Relaxed surfaces of LaCu5 (P6/mmm)

Miller indices refer to the conventional cell with roughly a = 5.1 Å, c = 4.1 Å. A slab's termination, or an adsorbate's site, needn't be the most stable one. Unless it was free, the lattice is the bulk crystal's, which may come from another functional.

A (0001) slab (15 Cu and 3 La atoms), relaxed in RPBE with the first 9 atoms held:
18
Lattice="5.2614 0 0 -2.6307 4.5565 0 0 0 26.0458" pbc="T T F"
La 0 0 6.525
Cu 2.631 1.519 6.624
Cu 0 3.038 6.624
Cu 2.631 0 8.665
Cu -1.315 2.278 8.665
Cu 1.315 2.278 8.665
La 0 0 10.732
Cu 2.631 1.519 10.732
Cu 0 3.038 10.732
Cu 2.631 0 12.81
Cu -1.315 2.278 12.81
Cu 1.315 2.278 12.81
Cu 2.631 1.519 14.849
Cu 0 3.038 14.849
La 0 0 15.034
Cu 2.631 0 16.881
Cu -1.315 2.278 16.881
Cu 1.315 2.278 16.881

A (0001) slab with H added as an adsorbate (45 Cu, 1 H and 9 La atoms), relaxed in RPBE with the first 27 atoms held:
55
Lattice="0 9.113 0 -7.8921 4.5565 0 0 0 26.0458" pbc="T T F"
Cu -3.946 2.278 6.662
Cu -1.315 2.278 6.662
Cu -5.261 4.557 6.662
Cu 0 4.557 6.662
Cu -6.577 6.835 6.662
Cu -3.946 6.835 6.662
Cu -1.315 6.835 6.662
Cu -2.631 9.113 6.662
Cu -6.577 11.391 6.662
La 0 0 8.511
La -2.631 4.557 8.511
La -5.261 9.113 8.511
Cu -2.631 1.519 8.693
Cu -5.261 3.038 8.693
Cu 0 3.038 8.693
Cu -5.261 6.075 8.693
Cu 0 6.075 8.693
Cu -2.631 7.594 8.693
Cu -3.946 2.278 10.732
Cu -1.315 2.278 10.732
Cu -5.261 4.557 10.732
Cu 0 4.557 10.732
Cu -6.577 6.835 10.732
Cu -3.946 6.835 10.732
Cu -1.315 6.835 10.732
Cu -2.631 9.113 10.732
Cu -6.577 11.391 10.732
La -2.635 4.563 12.805
Cu -5.273 6.085 12.811
Cu -7.878 7.602 12.793
Cu -2.633 7.609 12.811
La -5.261 9.113 12.796
Cu -7.89 10.617 12.811
Cu -2.645 10.624 12.793
Cu -5.25 12.141 12.811
La -7.888 13.663 12.805
Cu -1.315 2.278 14.801
Cu -3.93 2.281 14.888
Cu -0.011 4.544 14.888
Cu -5.261 4.557 14.874
Cu -6.593 6.832 14.888
Cu -3.945 6.834 14.867
Cu -1.315 6.835 14.874
Cu -2.62 9.125 14.888
Cu -6.577 11.392 14.867
Cu -5.251 6.074 16.91
Cu -7.878 7.602 16.933
Cu -2.635 7.585 16.91
Cu -7.888 10.642 16.91
Cu -2.645 10.624 16.933
Cu -5.272 12.152 16.91
La -0.02 0.034 17.012
La -2.611 4.523 17.012
La -5.261 9.113 16.996
H -1.315 2.278 17.828

A (0001) slab with H added as an adsorbate (45 Cu, 1 H and 9 La atoms), relaxed in RPBE with the first 27 atoms held:
55
Lattice="0 9.113 0 -7.8921 4.5565 0 0 0 26.0458" pbc="T T F"
La 0 0 6.525
La -2.631 4.557 6.525
La -5.261 9.113 6.525
Cu -2.631 1.519 6.624
Cu -5.261 3.038 6.624
Cu 0 3.038 6.624
Cu -5.261 6.075 6.624
Cu 0 6.075 6.624
Cu -2.631 7.594 6.624
Cu -3.946 2.278 8.665
Cu -1.315 2.278 8.665
Cu -5.261 4.557 8.665
Cu 0 4.557 8.665
Cu -6.577 6.835 8.665
Cu -3.946 6.835 8.665
Cu -1.315 6.835 8.665
Cu -2.631 9.113 8.665
Cu -6.577 11.391 8.665
La 0 0 10.732
Cu -2.631 1.519 10.732
Cu -5.261 3.038 10.732
Cu 0 3.038 10.732
La -2.631 4.557 10.732
Cu -5.261 6.075 10.732
Cu 0 6.075 10.732
Cu -2.631 7.594 10.732
La -5.261 9.113 10.732
Cu -1.313 2.269 12.797
Cu -5.271 4.551 12.805
Cu 0 4.561 12.793
Cu -6.579 6.826 12.797
Cu -3.946 6.831 12.804
Cu -1.312 6.837 12.801
Cu -2.621 9.108 12.805
Cu -6.581 11.393 12.801
Cu -3.946 11.388 12.804
Cu 0 3.044 14.817
Cu -5.27 6.069 14.836
Cu 0 6.064 14.835
Cu -2.629 7.572 14.836
Cu -2.622 10.625 14.836
Cu -5.263 12.129 14.836
La -2.635 4.533 15.042
La -5.257 9.089 15.042
La 0 9.11 15.111
Cu -1.273 2.151 16.901
Cu -5.214 4.514 16.87
Cu 0 4.529 16.851
Cu -6.619 6.707 16.901
Cu -3.975 6.817 16.87
Cu -1.349 6.761 16.864
Cu -2.678 9.071 16.87
Cu -6.543 11.318 16.864
Cu -3.917 11.373 16.87
H 0 1.104 17.442

A (0001) slab with H added as an adsorbate (45 Cu, 1 H and 9 La atoms), relaxed in RPBE with the first 27 atoms held:
55
Lattice="0 9.113 0 -7.8921 4.5565 0 0 0 26.0458" pbc="T T F"
Cu -3.946 2.278 6.662
Cu -1.315 2.278 6.662
Cu -5.261 4.557 6.662
Cu 0 4.557 6.662
Cu -6.577 6.835 6.662
Cu -3.946 6.835 6.662
Cu -1.315 6.835 6.662
Cu -2.631 9.113 6.662
Cu -6.577 11.391 6.662
La 0 0 8.511
La -2.631 4.557 8.511
La -5.261 9.113 8.511
Cu -2.631 1.519 8.693
Cu -5.261 3.038 8.693
Cu 0 3.038 8.693
Cu -5.261 6.075 8.693
Cu 0 6.075 8.693
Cu -2.631 7.594 8.693
Cu -3.946 2.278 10.732
Cu -1.315 2.278 10.732
Cu -5.261 4.557 10.732
Cu 0 4.557 10.732
Cu -6.577 6.835 10.732
Cu -3.946 6.835 10.732
Cu -1.315 6.835 10.732
Cu -2.631 9.113 10.732
Cu -6.577 11.391 10.732
Cu -2.609 1.531 12.811
Cu -5.261 3.038 12.794
Cu 0 3.038 12.804
La -2.64 4.562 12.822
Cu -5.283 6.088 12.811
Cu 0 6.05 12.811
Cu -2.631 7.594 12.794
La -5.252 9.119 12.822
La 0 9.102 12.822
Cu -1.315 2.278 14.901
Cu -5.255 4.547 14.862
Cu 0 4.556 14.901
Cu -6.577 6.835 14.901
Cu -3.935 6.834 14.862
Cu -1.32 6.845 14.862
Cu -2.637 9.104 14.862
Cu -6.572 11.401 14.862
Cu -3.957 11.391 14.862
Cu -5.261 3.038 16.914
Cu 0 3.038 16.928
Cu -5.14 6.006 16.891
Cu 0 6.215 16.891
Cu -2.631 7.594 16.914
Cu -2.752 10.562 16.891
La 0 0.092 17.086
La -2.551 4.51 17.086
La -5.341 9.067 17.086
H 0 3.038 18.486
